Relaxed structures from a DFT study of Al at the coincidence interface of Cu(111) with Ti-terminated TiN(111)

They can include metastable forms and reference structures, such as a clean host or a free molecule. Learned potentials proposed many of the starting structures, and made any amorphous part.

A slab (AlCu83N27Ti36, net moment 5.6 μB), relaxed in r2SCAN with the first 30 atoms held:
147
Lattice="7.5849 4.3791 0 -7.5849 4.3791 0 0 0 34.93" pbc="T T F"
N -1.696 2.94 12.618
N 3.361 2.94 12.618
N 0.833 7.319 12.618
N 0.833 1.48 12.66
N -4.224 4.399 12.66
N 0.833 4.399 12.66
N 5.889 4.399 12.66
N -1.696 5.859 12.66
N 3.361 5.859 12.66
Ti -2.523 1.507 13.802
Ti 2.534 1.507 13.802
Ti -0.041 2.94 13.802
Ti 5.015 2.94 13.802
Ti -2.523 4.372 13.802
Ti 2.534 4.372 13.802
Ti 0.006 5.886 13.802
Ti 2.487 7.319 13.802
Ti 0.006 8.751 13.802
Cu -1.696 2.94 16.009
Cu 3.361 2.94 16.009
Cu 0.833 7.319 16.009
Cu -0.502 0.866 16.082
Cu -4.089 2.943 16.082
Cu 0.968 2.943 16.082
Cu -5.553 5.011 16.082
Cu -0.496 5.011 16.082
Cu 4.561 5.011 16.082
Cu -3.03 5.244 16.082
Cu 2.026 5.245 16.082
Cu -1.56 7.322 16.082
Ti -0.01 0.02 6.502
Ti -2.538 1.48 6.502
Ti 2.518 1.48 6.502
Ti -5.067 2.939 6.502
Ti -0.01 2.939 6.502
Ti 5.046 2.939 6.502
Ti -2.538 4.399 6.502
Ti 2.518 4.399 6.502
Ti -0.01 5.859 6.502
N -0.853 1.48 7.656
N -3.381 2.939 7.656
N 1.676 2.939 7.656
N -5.909 4.399 7.656
N -0.853 4.399 7.656
N 4.204 4.399 7.656
N -3.381 5.859 7.656
N 1.676 5.859 7.656
N -0.853 7.319 7.656
Ti 0.833 1.48 8.877
Ti -1.695 2.939 8.881
Ti 3.361 2.939 8.881
Ti -4.224 4.399 8.877
Ti 0.833 4.399 8.877
Ti 5.889 4.399 8.877
Ti -1.696 5.859 8.877
Ti 3.361 5.859 8.877
Ti 0.833 7.318 8.881
N -0.01 0.02 10.15
N -2.538 1.48 10.15
N 2.519 1.48 10.149
N -5.067 2.94 10.15
N -0.011 2.94 10.15
N 5.046 2.939 10.15
N -2.538 4.399 10.15
N 2.519 4.399 10.15
N -0.01 5.859 10.15
Ti -0.851 1.476 11.425
Ti -3.386 2.939 11.424
Ti 1.671 2.939 11.424
Ti -5.907 4.404 11.424
Ti -0.851 4.404 11.424
Ti 4.206 4.404 11.424
Ti -3.379 5.855 11.424
Ti 1.678 5.855 11.424
Ti -0.858 7.319 11.424
Cu -2.935 2.19 18.155
Cu -0.419 2.241 18.155
Cu 2.121 2.19 18.154
Cu -6.779 4.393 18.154
Cu -4.221 4.402 18.159
Cu -1.722 4.393 18.155
Cu 0.836 4.402 18.159
Cu 3.335 4.393 18.154
Cu 5.892 4.401 18.159
Cu -2.948 6.62 18.154
Cu -0.406 6.568 18.154
Cu 2.109 6.62 18.154
Cu -1.686 1.482 20.221
Cu 0.837 1.481 20.213
Cu -5.487 3.676 20.222
Cu -2.96 3.668 20.222
Cu -0.429 3.677 20.221
Cu 2.098 3.668 20.222
Cu 4.627 3.675 20.222
Cu -4.215 5.863 20.222
Cu -1.691 5.86 20.213
Cu 0.843 5.863 20.221
Cu 3.366 5.86 20.214
Cu -0.431 8.045 20.222
Cu -0.425 0.752 22.285
Cu -4.22 2.942 22.285
Cu -1.69 2.943 22.282
Cu 0.839 2.942 22.284
Cu 3.366 2.943 22.288
Cu -5.485 5.134 22.285
Cu -2.955 5.133 22.285
Cu -0.425 5.134 22.284
Cu 2.105 5.133 22.286
Cu 4.631 5.132 22.284
Cu -1.691 7.319 22.286
Cu 0.838 7.322 22.288
Cu -2.956 2.212 24.345
Cu -0.426 2.211 24.344
Cu -4.224 4.404 24.349
Cu -1.691 4.403 24.344
Cu 0.84 4.404 24.349
Cu 5.893 4.398 24.349
Cu 2.101 2.214 24.354
Cu -6.75 4.401 24.354
Cu 3.367 4.401 24.355
Cu -2.956 6.59 24.355
Cu -0.426 6.59 24.354
Cu 2.102 6.593 24.355
Cu -1.686 1.489 26.405
Cu 0.84 1.486 26.41
Cu -5.478 3.676 26.416
Cu -2.947 3.673 26.405
Cu -0.425 3.673 26.404
Cu 2.105 3.676 26.416
Cu 4.636 3.675 26.416
Cu -4.215 5.863 26.416
Cu -1.686 5.862 26.41
Cu 0.842 5.863 26.417
Cu 3.372 5.865 26.411
Cu -0.424 8.054 26.416
Cu -0.418 0.753 28.468
Cu -4.218 2.945 28.467
Cu 0.848 2.946 28.467
Cu 3.372 2.945 28.455
Cu -5.478 5.136 28.455
Cu -2.951 5.14 28.468
Cu -0.418 5.139 28.468
Cu 2.108 5.136 28.455
Cu 4.633 5.131 28.468
Cu -1.685 7.324 28.454
Cu 0.843 7.326 28.455
Al -1.685 2.946 28.598

A slab (AlCu83N27Ti36, net moment 5.6 μB), relaxed in r2SCAN with the first 30 atoms held:
147
Lattice="7.5849 4.3791 0 -7.5849 4.3791 0 0 0 34.93" pbc="T T F"
N -1.696 2.94 12.618
N 3.361 2.94 12.618
N 0.833 7.319 12.618
N 0.833 1.48 12.66
N -4.224 4.399 12.66
N 0.833 4.399 12.66
N 5.889 4.399 12.66
N -1.696 5.859 12.66
N 3.361 5.859 12.66
Ti -2.523 1.507 13.802
Ti 2.534 1.507 13.802
Ti -0.041 2.94 13.802
Ti 5.015 2.94 13.802
Ti -2.523 4.372 13.802
Ti 2.534 4.372 13.802
Ti 0.006 5.886 13.802
Ti 2.487 7.319 13.802
Ti 0.006 8.751 13.802
Cu -1.696 2.94 16.009
Cu 3.361 2.94 16.009
Cu 0.833 7.319 16.009
Cu -0.502 0.866 16.082
Cu -4.089 2.943 16.082
Cu 0.968 2.943 16.082
Cu -5.553 5.011 16.082
Cu -0.496 5.011 16.082
Cu 4.561 5.011 16.082
Cu -3.03 5.244 16.082
Cu 2.026 5.245 16.082
Cu -1.56 7.322 16.082
Ti -0.009 0.019 6.502
Ti -2.538 1.479 6.502
Ti 2.519 1.479 6.502
Ti -5.066 2.938 6.502
Ti -0.01 2.938 6.502
Ti 5.047 2.938 6.502
Ti -2.538 4.398 6.502
Ti 2.519 4.398 6.502
Ti -0.009 5.858 6.502
N -0.852 1.479 7.656
N -3.38 2.938 7.656
N 1.676 2.938 7.656
N -5.909 4.398 7.656
N -0.852 4.398 7.656
N 4.204 4.398 7.656
N -3.381 5.858 7.656
N 1.676 5.858 7.656
N -0.852 7.318 7.656
Ti 0.833 1.479 8.877
Ti -1.695 2.938 8.881
Ti 3.361 2.938 8.881
Ti -4.223 4.398 8.877
Ti 0.833 4.398 8.877
Ti 5.89 4.398 8.877
Ti -1.695 5.858 8.877
Ti 3.361 5.858 8.877
Ti 0.833 7.318 8.881
N -0.009 0.019 10.15
N -2.538 1.48 10.15
N 2.519 1.48 10.15
N -5.067 2.939 10.15
N -0.01 2.939 10.15
N 5.046 2.939 10.15
N -2.538 4.398 10.15
N 2.519 4.398 10.15
N -0.009 5.859 10.15
Ti -0.85 1.475 11.425
Ti -3.386 2.939 11.424
Ti 1.671 2.939 11.424
Ti -5.907 4.403 11.424
Ti -0.85 4.403 11.424
Ti 4.206 4.403 11.424
Ti -3.379 5.855 11.425
Ti 1.678 5.855 11.425
Ti -0.858 7.318 11.424
Cu -2.934 2.19 18.154
Cu -0.419 2.24 18.154
Cu 2.122 2.19 18.154
Cu -6.778 4.393 18.155
Cu -4.22 4.402 18.159
Cu -1.721 4.393 18.155
Cu 0.837 4.401 18.158
Cu 3.336 4.393 18.155
Cu 5.893 4.401 18.159
Cu -2.947 6.62 18.155
Cu -0.406 6.568 18.154
Cu 2.11 6.62 18.155
Cu -1.683 1.483 20.221
Cu 0.839 1.481 20.214
Cu -5.484 3.676 20.222
Cu -2.957 3.668 20.222
Cu -0.427 3.677 20.219
Cu 2.099 3.668 20.222
Cu 4.629 3.677 20.222
Cu -4.214 5.863 20.221
Cu -1.689 5.86 20.214
Cu 0.845 5.862 20.221
Cu 3.369 5.861 20.215
Cu -0.429 8.045 20.222
Cu -0.422 0.749 22.284
Cu -4.215 2.945 22.287
Cu -1.687 2.944 22.284
Cu 0.839 2.943 22.284
Cu 3.367 2.945 22.286
Cu -5.483 5.135 22.285
Cu -2.954 5.135 22.284
Cu -0.424 5.133 22.283
Cu 2.11 5.135 22.285
Cu 4.636 5.134 22.286
Cu -1.689 7.318 22.286
Cu 0.842 7.32 22.286
Cu -0.425 2.204 24.349
Cu -1.696 4.406 24.349
Cu 0.846 4.406 24.347
Cu -2.954 2.211 24.353
Cu 2.104 2.212 24.353
Cu -6.746 4.395 24.354
Cu -4.223 4.405 24.354
Cu 3.372 4.405 24.354
Cu 5.896 4.396 24.354
Cu -2.959 6.594 24.355
Cu -0.425 6.592 24.353
Cu 2.109 6.594 24.354
Cu -1.692 1.473 26.422
Cu 0.849 1.474 26.421
Cu -5.479 3.674 26.42
Cu -2.963 3.674 26.422
Al -0.421 3.674 26.44
Cu 2.12 3.674 26.421
Cu 4.635 3.673 26.42
Cu -4.213 5.863 26.422
Cu -1.691 5.873 26.42
Cu 0.849 5.875 26.422
Cu 3.371 5.863 26.421
Cu -0.422 8.054 26.421
Cu -0.42 0.758 28.471
Cu -4.219 2.939 28.467
Cu -1.691 2.941 28.497
Cu 0.85 2.94 28.496
Cu 3.377 2.94 28.468
Cu -5.47 5.131 28.468
Cu -2.946 5.133 28.471
Cu -0.421 5.141 28.497
Cu 2.105 5.132 28.471
Cu 4.629 5.131 28.467
Cu -1.684 7.33 28.467
Cu 0.843 7.331 28.468

A slab (AlCu84N27Ti36, net moment 4.3 μB), relaxed in r2SCAN with the first 30 atoms held:
148
Lattice="7.5849 4.3791 0 -7.5849 4.3791 0 0 0 34.93" pbc="T T F"
N -1.696 2.94 12.618
N 3.361 2.94 12.618
N 0.833 7.319 12.618
N 0.833 1.48 12.66
N -4.224 4.399 12.66
N 0.833 4.399 12.66
N 5.889 4.399 12.66
N -1.696 5.859 12.66
N 3.361 5.859 12.66
Ti -2.523 1.507 13.802
Ti 2.534 1.507 13.802
Ti -0.041 2.94 13.802
Ti 5.015 2.94 13.802
Ti -2.523 4.372 13.802
Ti 2.534 4.372 13.802
Ti 0.006 5.886 13.802
Ti 2.487 7.319 13.802
Ti 0.006 8.751 13.802
Cu -1.696 2.94 16.009
Cu 3.361 2.94 16.009
Cu 0.833 7.319 16.009
Cu -0.502 0.866 16.082
Cu -4.089 2.943 16.082
Cu 0.968 2.943 16.082
Cu -5.553 5.011 16.082
Cu -0.496 5.011 16.082
Cu 4.561 5.011 16.082
Cu -3.03 5.244 16.082
Cu 2.026 5.245 16.082
Cu -1.56 7.322 16.082
Al -1.694 2.938 4.424
Ti -0.019 0.035 6.481
Ti -2.534 1.487 6.513
Ti 2.52 1.481 6.497
Ti -5.049 2.939 6.481
Ti -0.019 2.939 6.513
Ti 5.045 2.939 6.497
Ti -2.533 4.39 6.513
Ti 2.519 4.397 6.498
Ti -0.018 5.844 6.481
N -5.912 4.394 7.64
N 1.673 5.863 7.641
N -0.847 7.318 7.64
N -0.85 1.474 7.667
N -3.387 2.939 7.667
N 1.684 2.939 7.657
N -0.849 4.404 7.667
N 4.2 4.392 7.657
N -3.385 5.865 7.657
Ti 0.837 1.478 8.879
Ti -1.695 2.939 8.892
Ti 3.361 2.939 8.88
Ti -4.226 4.401 8.878
Ti 0.837 4.4 8.879
Ti 5.889 4.395 8.879
Ti -1.696 5.862 8.879
Ti 3.359 5.856 8.879
Ti 0.833 7.318 8.864
N -0.01 0.019 10.144
N -5.068 2.939 10.144
N -0.009 5.86 10.144
N -2.539 1.477 10.152
N 2.518 1.479 10.151
N -0.008 2.939 10.152
N 5.047 2.939 10.151
N -2.54 4.401 10.151
N 2.518 4.399 10.151
Ti -0.851 1.476 11.424
Ti -3.386 2.94 11.424
Ti 1.67 2.94 11.424
Ti -5.908 4.402 11.421
Ti -0.85 4.404 11.424
Ti 4.206 4.404 11.424
Ti -3.379 5.855 11.425
Ti 1.677 5.856 11.422
Ti -0.856 7.319 11.422
Cu -2.936 2.189 18.154
Cu -0.421 2.24 18.154
Cu 2.121 2.189 18.154
Cu -6.779 4.392 18.155
Cu -4.222 4.4 18.158
Cu -1.722 4.392 18.155
Cu 0.835 4.4 18.158
Cu 3.334 4.392 18.154
Cu 5.892 4.4 18.158
Cu -2.949 6.619 18.154
Cu -0.408 6.568 18.154
Cu 2.108 6.619 18.154
Cu -1.688 1.481 20.222
Cu 0.836 1.48 20.215
Cu -5.488 3.675 20.222
Cu -2.961 3.666 20.223
Cu -0.431 3.675 20.222
Cu 2.095 3.666 20.222
Cu 4.626 3.675 20.222
Cu -4.216 5.861 20.222
Cu -1.692 5.859 20.215
Cu 0.841 5.861 20.222
Cu 3.364 5.859 20.215
Cu -0.433 8.045 20.223
Cu -0.428 0.75 22.286
Cu -4.222 2.939 22.286
Cu -1.694 2.94 22.285
Cu 0.834 2.939 22.286
Cu 3.363 2.94 22.285
Cu -5.486 5.131 22.285
Cu -2.957 5.129 22.286
Cu -0.43 5.131 22.285
Cu 2.1 5.129 22.286
Cu 4.627 5.13 22.285
Cu -1.694 7.318 22.286
Cu 0.835 7.319 22.286
Cu -2.955 2.212 24.351
Cu -0.427 2.211 24.352
Cu 2.101 2.212 24.351
Cu -6.748 4.401 24.351
Cu -4.22 4.401 24.351
Cu -1.691 4.401 24.351
Cu 0.837 4.401 24.351
Cu 3.366 4.401 24.351
Cu 5.894 4.401 24.351
Cu -2.955 6.59 24.352
Cu -0.427 6.591 24.351
Cu 2.102 6.59 24.352
Cu -1.688 1.484 26.411
Cu 0.841 1.483 26.41
Cu -5.48 3.673 26.411
Cu -2.952 3.673 26.41
Cu -0.424 3.673 26.411
Cu 2.104 3.673 26.411
Cu 4.633 3.672 26.411
Cu -4.216 5.863 26.411
Cu -1.687 5.862 26.41
Cu 0.84 5.863 26.411
Cu 3.369 5.862 26.41
Cu -0.424 8.052 26.41
Cu -0.424 0.753 28.452
Cu -4.217 2.942 28.452
Cu -1.688 2.943 28.453
Cu 0.84 2.942 28.452
Cu 3.368 2.943 28.453
Cu -5.481 5.132 28.452
Cu -2.952 5.132 28.452
Cu -0.424 5.132 28.452
Cu 2.104 5.132 28.452
Cu 4.632 5.132 28.452
Cu -1.689 7.322 28.452
Cu 0.84 7.322 28.453

A slab (AlCu84N27Ti36, net moment 4.4 μB), relaxed in r2SCAN with the first 30 atoms held:
148
Lattice="7.5849 4.3791 0 -7.5849 4.3791 0 0 0 34.93" pbc="T T F"
N -1.696 2.94 12.618
N 3.361 2.94 12.618
N 0.833 7.319 12.618
N 0.833 1.48 12.66
N -4.224 4.399 12.66
N 0.833 4.399 12.66
N 5.889 4.399 12.66
N -1.696 5.859 12.66
N 3.361 5.859 12.66
Ti -2.523 1.507 13.802
Ti 2.534 1.507 13.802
Ti -0.041 2.94 13.802
Ti 5.015 2.94 13.802
Ti -2.523 4.372 13.802
Ti 2.534 4.372 13.802
Ti 0.006 5.886 13.802
Ti 2.487 7.319 13.802
Ti 0.006 8.751 13.802
Cu -1.696 2.94 16.009
Cu 3.361 2.94 16.009
Cu 0.833 7.319 16.009
Cu -0.502 0.866 16.082
Cu -4.089 2.943 16.082
Cu 0.968 2.943 16.082
Cu -5.553 5.011 16.082
Cu -0.496 5.011 16.082
Cu 4.561 5.011 16.082
Cu -3.03 5.244 16.082
Cu 2.026 5.245 16.082
Cu -1.56 7.322 16.082
Al -0.852 1.479 4.396
Ti -0.022 0.042 6.529
Ti -2.512 1.48 6.529
Ti 2.498 1.48 6.479
Ti -5.07 2.934 6.491
Ti -0.023 2.917 6.529
Ti 5.057 2.957 6.479
Ti -2.527 4.38 6.479
Ti 2.516 4.403 6.491
Ti -0.004 5.86 6.491
N -3.381 5.858 7.622
N -0.853 1.48 7.714
N -3.388 2.945 7.652
N 1.685 2.943 7.651
N -5.901 4.395 7.652
N -0.853 4.408 7.652
N 4.196 4.393 7.651
N 1.676 5.859 7.652
N -0.853 7.309 7.652
Ti 0.841 1.479 8.888
Ti -1.699 2.946 8.892
Ti 3.364 2.935 8.869
Ti -4.221 4.403 8.865
Ti 0.834 4.401 8.873
Ti 5.886 4.392 8.888
Ti -1.7 5.859 8.865
Ti 3.359 5.859 8.874
Ti 0.834 7.316 8.878
N -5.066 2.941 10.146
N 2.52 4.397 10.146
N -0.012 5.859 10.146
N -0.009 0.018 10.153
N -2.54 1.48 10.153
N 2.523 1.48 10.151
N -0.01 2.941 10.153
N 5.044 2.936 10.151
N -2.54 4.402 10.151
Ti -0.851 1.476 11.427
Ti -3.387 2.94 11.424
Ti 1.672 2.94 11.423
Ti -5.906 4.403 11.424
Ti -0.85 4.405 11.424
Ti 4.205 4.403 11.423
Ti -3.379 5.855 11.421
Ti 1.678 5.855 11.42
Ti -0.858 7.317 11.424
Cu -2.936 2.189 18.154
Cu -0.421 2.24 18.154
Cu 2.12 2.19 18.154
Cu -6.779 4.393 18.155
Cu -4.222 4.401 18.158
Cu -1.722 4.393 18.155
Cu 0.835 4.401 18.158
Cu 3.334 4.393 18.154
Cu 5.892 4.401 18.158
Cu -2.949 6.62 18.154
Cu -0.408 6.569 18.154
Cu 2.107 6.62 18.154
Cu -1.688 1.482 20.222
Cu 0.836 1.48 20.215
Cu -5.488 3.675 20.222
Cu -2.961 3.666 20.223
Cu -0.431 3.675 20.222
Cu 2.095 3.667 20.223
Cu 4.625 3.675 20.222
Cu -4.216 5.861 20.222
Cu -1.693 5.859 20.215
Cu 0.84 5.861 20.222
Cu 3.364 5.859 20.215
Cu -0.433 8.046 20.223
Cu -0.429 0.751 22.286
Cu -4.223 2.94 22.286
Cu -1.694 2.941 22.285
Cu 0.834 2.94 22.286
Cu 3.363 2.941 22.285
Cu -5.486 5.131 22.285
Cu -2.957 5.13 22.286
Cu -0.43 5.131 22.285
Cu 2.1 5.13 22.286
Cu 4.627 5.131 22.285
Cu -1.695 7.319 22.286
Cu 0.834 7.32 22.286
Cu -2.956 2.213 24.351
Cu -0.427 2.212 24.352
Cu 2.101 2.213 24.351
Cu -6.748 4.402 24.351
Cu -4.22 4.402 24.351
Cu -1.691 4.402 24.351
Cu 0.837 4.402 24.351
Cu 3.365 4.402 24.351
Cu 5.893 4.402 24.351
Cu -2.955 6.591 24.352
Cu -0.427 6.592 24.351
Cu 2.101 6.591 24.352
Cu -1.688 1.485 26.411
Cu 0.84 1.484 26.41
Cu -5.481 3.674 26.411
Cu -2.953 3.674 26.411
Cu -0.424 3.674 26.411
Cu 2.104 3.674 26.411
Cu 4.633 3.674 26.411
Cu -4.217 5.864 26.411
Cu -1.688 5.863 26.41
Cu 0.84 5.864 26.411
Cu 3.369 5.863 26.41
Cu -0.424 8.053 26.411
Cu -0.424 0.754 28.452
Cu -4.217 2.944 28.452
Cu -1.689 2.944 28.453
Cu 0.839 2.944 28.452
Cu 3.368 2.944 28.453
Cu -5.481 5.133 28.452
Cu -2.953 5.134 28.452
Cu -0.425 5.133 28.452
Cu 2.104 5.134 28.452
Cu 4.632 5.133 28.452
Cu -1.689 7.323 28.452
Cu 0.84 7.323 28.453

A slab (AlCu83N27Ti36, net moment 4.3 μB), relaxed in r2SCAN with the first 30 atoms held:
147
Lattice="7.5849 4.3791 0 -7.5849 4.3791 0 0 0 34.93" pbc="T T F"
N -1.696 2.94 12.618
N 3.361 2.94 12.618
N 0.833 7.319 12.618
N 0.833 1.48 12.66
N -4.224 4.399 12.66
N 0.833 4.399 12.66
N 5.889 4.399 12.66
N -1.696 5.859 12.66
N 3.361 5.859 12.66
Ti -2.523 1.507 13.802
Ti 2.534 1.507 13.802
Ti -0.041 2.94 13.802
Ti 5.015 2.94 13.802
Ti -2.523 4.372 13.802
Ti 2.534 4.372 13.802
Ti 0.006 5.886 13.802
Ti 2.487 7.319 13.802
Ti 0.006 8.751 13.802
Cu -1.696 2.94 16.009
Cu 3.361 2.94 16.009
Cu 0.833 7.319 16.009
Cu -0.502 0.866 16.082
Cu -4.089 2.943 16.082
Cu 0.968 2.943 16.082
Cu -5.553 5.011 16.082
Cu -0.496 5.011 16.082
Cu 4.561 5.011 16.082
Cu -3.03 5.244 16.082
Cu 2.026 5.245 16.082
Cu -1.56 7.322 16.082
Al -1.694 2.936 4.424
Ti -0.019 0.036 6.481
Ti -2.534 1.487 6.514
Ti 2.52 1.481 6.497
Ti -5.049 2.939 6.481
Ti -0.019 2.94 6.514
Ti 5.045 2.939 6.497
Ti -2.533 4.39 6.513
Ti 2.519 4.397 6.498
Ti -0.018 5.844 6.481
N -5.912 4.395 7.641
N 1.673 5.863 7.641
N -0.848 7.319 7.64
N -0.85 1.474 7.668
N -3.387 2.939 7.667
N 1.683 2.939 7.658
N -0.849 4.405 7.667
N 4.2 4.392 7.658
N -3.385 5.865 7.657
Ti 0.837 1.478 8.879
Ti -1.695 2.939 8.892
Ti 3.361 2.939 8.88
Ti -4.226 4.401 8.879
Ti 0.836 4.4 8.879
Ti 5.889 4.395 8.879
Ti -1.696 5.862 8.879
Ti 3.358 5.856 8.879
Ti 0.833 7.318 8.864
N -0.01 0.019 10.144
N -5.068 2.94 10.144
N -0.01 5.86 10.144
N -2.539 1.477 10.152
N 2.518 1.479 10.151
N -0.007 2.94 10.152
N 5.047 2.939 10.151
N -2.54 4.401 10.151
N 2.518 4.399 10.151
Ti -0.851 1.476 11.424
Ti -3.386 2.94 11.424
Ti 1.67 2.94 11.424
Ti -5.908 4.402 11.421
Ti -0.851 4.404 11.424
Ti 4.206 4.404 11.424
Ti -3.379 5.855 11.425
Ti 1.677 5.857 11.422
Ti -0.856 7.319 11.422
Cu -2.937 2.189 18.155
Cu -0.422 2.24 18.155
Cu 2.12 2.188 18.154
Cu -6.779 4.392 18.154
Cu -4.222 4.4 18.159
Cu -1.723 4.392 18.155
Cu 0.834 4.4 18.159
Cu 3.333 4.392 18.154
Cu 5.891 4.4 18.159
Cu -2.95 6.619 18.153
Cu -0.409 6.569 18.154
Cu 2.106 6.619 18.154
Cu -1.689 1.482 20.224
Cu 0.835 1.479 20.216
Cu -5.488 3.673 20.222
Cu -2.961 3.665 20.225
Cu -0.433 3.674 20.224
Cu 2.094 3.664 20.222
Cu 4.624 3.675 20.221
Cu -4.215 5.86 20.221
Cu -1.693 5.859 20.216
Cu 0.838 5.861 20.221
Cu 3.362 5.858 20.215
Cu -0.433 8.046 20.222
Cu -0.428 0.752 22.288
Cu -4.223 2.937 22.287
Cu -1.695 2.94 22.293
Cu 0.832 2.937 22.287
Cu 3.361 2.94 22.283
Cu -5.484 5.129 22.282
Cu -2.956 5.129 22.288
Cu -0.432 5.13 22.287
Cu 2.096 5.128 22.282
Cu 4.625 5.132 22.287
Cu -1.695 7.321 22.282
Cu 0.834 7.319 22.283
Cu 2.102 2.208 24.347
Cu -6.744 4.402 24.347
Cu -4.213 4.397 24.349
Cu 3.362 4.402 24.347
Cu 5.893 4.409 24.349
Cu -2.952 6.593 24.347
Cu -0.43 6.594 24.347
Cu 2.1 6.587 24.347
Cu -2.953 2.213 24.361
Cu -0.429 2.212 24.361
Cu -1.691 4.399 24.361
Cu 0.83 4.398 24.35
Cu -1.689 1.506 26.446
Cu 0.83 1.487 26.407
Cu -5.479 3.672 26.397
Cu -2.934 3.661 26.446
Cu -0.445 3.66 26.445
Cu 2.099 3.674 26.397
Cu 4.633 3.674 26.397
Cu -4.218 5.859 26.397
Cu -1.69 5.852 26.407
Cu 0.838 5.859 26.397
Cu 3.376 5.866 26.407
Cu -0.429 8.053 26.397
Cu -0.413 0.732 28.419
Cu -4.243 2.941 28.417
Cu 0.862 2.94 28.417
Cu -5.48 5.13 28.446
Cu 2.099 5.13 28.445
Cu 4.617 5.111 28.418
Cu -2.966 5.154 28.419
Cu -0.416 5.153 28.418
Cu -1.691 7.324 28.446
Cu 3.366 2.942 28.453
Cu 0.838 7.321 28.453
